Relaxed structures: R-3m La2GeI2(0001) on Pmn21 Ag3PS4(010)

6 cells of La2GeI2(0001) on 2 of Ag3PS4(010), with [10-10] along [100]; the film is strained by −2.5% and −3.4% in the plane and +2.8% along its normal. The learned potential PET-MAD placed the film on the substrate, for up to three pairs of terminations. DFT then relaxed up to 6 Å on each side of the interface, with the rest of the substrate held and the rest of the film rigid, and the same atoms of each slab alone.

The interface (48 Ag, 18 Ge, 36 I, 36 La, 16 P and 64 S atoms), relaxed in r2SCAN+rVV10:
218
Lattice="0 7.5571 0 -12.9774 0 0 0 0 71.68" pbc="T T F"
S -6.92 2.116 6.594
S -0.432 2.116 6.594
S -6.921 5.45 6.601
S -0.432 5.45 6.601
Ag -9.123 1.743 7.572
Ag -2.635 1.743 7.572
P -12.803 3.782 7.636
S -10.75 3.775 7.636
P -6.315 3.782 7.636
S -4.261 3.775 7.636
Ag -9.127 5.804 7.583
Ag -2.638 5.804 7.583
Ag -6.659 0.006 8.055
Ag -0.17 0.006 8.055
S -10.489 0 8.645
S -4 0 8.645
S -7.201 3.778 9.53
S -0.712 3.778 9.53
Ag -9.858 3.776 10.031
Ag -3.369 3.776 10.031
P -9.559 0 10.491
P -3.07 0 10.491
S -7.51 7.554 10.469
S -1.022 7.554 10.469
Ag -12.65 2.185 11.142
Ag -6.161 2.185 11.142
Ag -12.65 5.371 11.143
Ag -6.161 5.371 11.143
S -10.201 1.675 11.5
S -3.712 1.675 11.5
S -10.201 5.882 11.5
S -3.712 5.882 11.5
S -6.957 2.103 13.628
S -0.468 2.103 13.628
S -6.957 5.454 13.628
S -0.468 5.454 13.628
Ag -9.396 1.687 13.947
Ag -2.907 1.687 13.947
Ag -9.396 5.87 13.947
Ag -2.907 5.87 13.947
P -12.811 3.778 14.653
S -10.771 3.778 14.67
P -6.322 3.778 14.653
S -4.282 3.778 14.67
Ag -6.51 0 14.989
Ag -0.021 0 14.989
S -10.432 0 15.468
S -3.943 0 15.468
S -7.188 3.778 16.515
S -0.699 3.778 16.515
Ag -9.754 3.778 16.994
Ag -3.265 3.778 16.994
P -9.566 0 17.33
S -7.527 0 17.313
P -3.078 0 17.33
S -1.038 0 17.313
Ag -12.64 2.092 18.037
Ag -6.152 2.092 18.037
Ag -12.64 5.465 18.037
Ag -6.152 5.465 18.037
S -10.201 1.675 18.355
S -3.712 1.675 18.355
S -10.201 5.882 18.355
S -3.712 5.882 18.355
S -6.957 2.103 20.483
S -0.468 2.103 20.483
S -6.957 5.454 20.483
S -0.468 5.454 20.483
Ag -9.396 1.687 20.801
Ag -2.907 1.687 20.801
Ag -9.396 5.87 20.801
Ag -2.907 5.87 20.801
P -12.811 3.778 21.508
S -10.771 3.778 21.525
P -6.322 3.778 21.508
S -4.282 3.778 21.525
Ag -6.51 0 21.843
Ag -0.021 0 21.843
S -10.432 0 22.323
S -3.943 0 22.323
S -7.188 3.778 23.37
S -0.699 3.778 23.37
Ag -9.754 3.778 23.849
Ag -3.265 3.778 23.849
P -9.566 0 24.185
S -7.527 0 24.167
P -3.078 0 24.185
S -1.038 0 24.167
Ag -12.64 2.092 24.891
Ag -6.152 2.092 24.891
Ag -12.64 5.465 24.891
Ag -6.152 5.465 24.891
S -10.201 1.675 25.209
S -3.712 1.675 25.209
S -10.201 5.882 25.209
S -3.712 5.882 25.209
S -6.957 2.103 27.338
S -0.468 2.103 27.338
S -6.957 5.454 27.338
S -0.468 5.454 27.338
Ag -9.405 1.632 27.676
Ag -2.913 1.633 27.675
Ag -9.405 5.923 27.676
Ag -2.912 5.922 27.674
P -12.812 3.778 28.358
S -10.764 3.778 28.381
P -6.324 3.778 28.355
S -4.278 3.778 28.362
Ag -6.557 0.001 28.747
Ag -0.098 7.556 28.789
S -10.444 0 29.244
S -3.934 7.554 29.244
S -7.26 3.776 30.197
S -0.755 3.777 30.21
Ag -9.907 3.779 30.796
Ag -3.395 3.777 30.761
P -3.075 0.002 31.141
S -7.496 7.537 31.113
P -9.558 7.552 31.127
S -1.009 0.008 31.18
Ag -5.939 2.006 31.324
Ag -5.916 5.511 31.339
Ag -12.384 2.033 31.356
Ag -12.401 5.534 31.356
S -10.115 1.668 32.188
S -3.677 1.686 32.161
S -10.13 5.886 32.187
S -3.66 5.871 32.167
I -7.467 0.014 35.12
I -5.317 3.796 35.092
I -0.982 3.797 35.077
I -11.839 0.015 35.175
I -9.64 3.789 35.173
I -3.122 0.013 35.283
La -11.81 2.523 37.273
La -7.471 2.516 37.267
La -3.145 2.542 37.277
La -9.638 6.311 37.266
La -5.322 6.299 37.278
La -0.976 6.286 37.295
Ge -9.637 1.261 38.988
Ge -5.312 1.262 38.99
Ge -0.987 1.264 38.999
Ge -11.792 5.034 39.001
Ge -7.479 5.034 38.991
Ge -3.154 5.037 39.004
La -9.638 3.772 40.717
La -5.312 3.772 40.717
La -0.986 3.772 40.717
La -11.801 7.551 40.717
La -7.475 7.551 40.717
La -3.149 7.551 40.717
I -11.8 2.506 42.844
I -7.474 2.506 42.844
I -3.149 2.506 42.844
I -9.637 6.285 42.844
I -5.311 6.285 42.844
I -0.986 6.285 42.844
I -9.637 1.266 46.267
I -5.311 1.266 46.267
I -0.986 1.266 46.267
I -11.8 5.044 46.267
I -7.474 5.044 46.267
I -3.148 5.044 46.267
La -11.8 0 48.394
La -7.475 0 48.394
La -3.149 0 48.394
La -9.638 3.779 48.394
La -5.312 3.779 48.394
La -0.986 3.779 48.394
Ge -11.799 2.514 50.113
Ge -7.473 2.514 50.113
Ge -3.148 2.514 50.113
Ge -9.636 6.292 50.113
Ge -5.311 6.292 50.113
Ge -0.985 6.292 50.113
La -9.638 1.253 51.83
La -5.312 1.253 51.83
La -0.986 1.253 51.83
La -11.801 5.032 51.83
La -7.475 5.032 51.83
La -3.149 5.032 51.83
I -9.637 3.766 53.957
I -5.311 3.766 53.957
I -0.986 3.766 53.957
I -11.8 7.544 53.957
I -7.474 7.544 53.957
I -3.149 7.544 53.957
I -11.8 2.525 57.38
I -7.474 2.525 57.38
I -3.148 2.525 57.38
I -9.637 6.304 57.38
I -5.311 6.304 57.38
I -0.986 6.304 57.38
La -9.638 1.26 59.507
La -5.312 1.26 59.507
La -0.986 1.26 59.507
La -11.8 5.038 59.507
La -7.475 5.038 59.507
La -3.149 5.038 59.507
Ge -9.639 3.773 61.237
Ge -5.313 3.773 61.237
Ge -0.988 3.773 61.237
Ge -11.802 7.551 61.237
Ge -7.476 7.551 61.237
Ge -3.151 7.551 61.237
La -11.802 2.512 62.948
La -7.476 2.512 62.948
La -3.151 2.512 62.948
La -9.639 6.29 62.948
La -5.314 6.29 62.948
La -0.988 6.29 62.948
I -9.638 1.246 65.08
I -5.312 1.246 65.08
I -0.987 1.246 65.08
I -11.801 5.025 65.08
I -7.475 5.025 65.08
I -3.15 5.025 65.08

The strained slab of R-3m La2GeI2(0001) alone (18 Ge, 36 I and 36 La atoms), relaxed in r2SCAN+rVV10:
90
Lattice="0 7.5571 0 -12.9774 0 0 0 0 43.2" pbc="T T F"
I -11.799 0.014 6.632
I -7.473 0.014 6.632
I -3.147 0.014 6.632
I -9.636 3.793 6.632
I -5.31 3.793 6.632
I -0.985 3.793 6.632
La -11.8 2.526 8.764
La -7.474 2.526 8.764
La -3.148 2.526 8.764
La -9.637 6.304 8.764
La -5.311 6.304 8.764
La -0.985 6.304 8.764
Ge -9.636 1.26 10.478
Ge -5.31 1.26 10.478
Ge -0.985 1.26 10.478
Ge -11.799 5.039 10.478
Ge -7.473 5.039 10.478
Ge -3.147 5.039 10.478
La -11.799 0 12.204
La -7.473 0 12.204
La -3.147 0 12.204
La -9.636 3.778 12.204
La -5.31 3.778 12.204
La -0.984 3.778 12.204
I -11.798 2.512 14.331
I -7.472 2.512 14.331
I -3.147 2.512 14.331
I -9.635 6.29 14.331
I -5.309 6.29 14.331
I -0.984 6.29 14.331
I -9.635 1.272 17.754
I -5.309 1.272 17.754
I -0.984 1.272 17.754
I -11.798 5.05 17.754
I -7.472 5.05 17.754
I -3.146 5.05 17.754
La -11.798 0.006 19.881
La -7.473 0.006 19.881
La -3.147 0.006 19.881
La -9.636 3.784 19.881
La -5.31 3.784 19.881
La -0.984 3.784 19.881
Ge -11.797 2.519 21.601
Ge -7.471 2.519 21.601
Ge -3.146 2.519 21.601
Ge -9.634 6.298 21.601
Ge -5.309 6.298 21.601
Ge -0.983 6.298 21.601
La -9.636 1.259 23.318
La -5.31 1.259 23.318
La -0.984 1.259 23.318
La -11.799 5.038 23.318
La -7.473 5.038 23.318
La -3.147 5.038 23.318
I -9.635 3.771 25.445
I -5.309 3.771 25.445
I -0.984 3.771 25.445
I -11.798 7.55 25.445
I -7.472 7.55 25.445
I -3.147 7.55 25.445
I -11.798 2.531 28.867
I -7.472 2.531 28.867
I -3.146 2.531 28.867
I -9.635 6.31 28.867
I -5.309 6.31 28.867
I -0.984 6.31 28.867
La -9.636 1.265 30.994
La -5.31 1.265 30.994
La -0.984 1.265 30.994
La -11.798 5.044 30.994
La -7.473 5.044 30.994
La -3.147 5.044 30.994
Ge -11.8 0 32.724
Ge -7.474 0 32.724
Ge -3.148 0 32.724
Ge -9.637 3.779 32.724
Ge -5.311 3.779 32.724
Ge -0.986 3.779 32.724
La -11.8 2.518 34.436
La -7.474 2.518 34.436
La -3.148 2.518 34.436
La -9.637 6.296 34.436
La -5.311 6.296 34.436
La -0.986 6.296 34.436
I -9.636 1.252 36.568
I -5.31 1.252 36.568
I -0.985 1.252 36.568
I -11.799 5.031 36.568
I -7.473 5.031 36.568
I -3.147 5.031 36.568
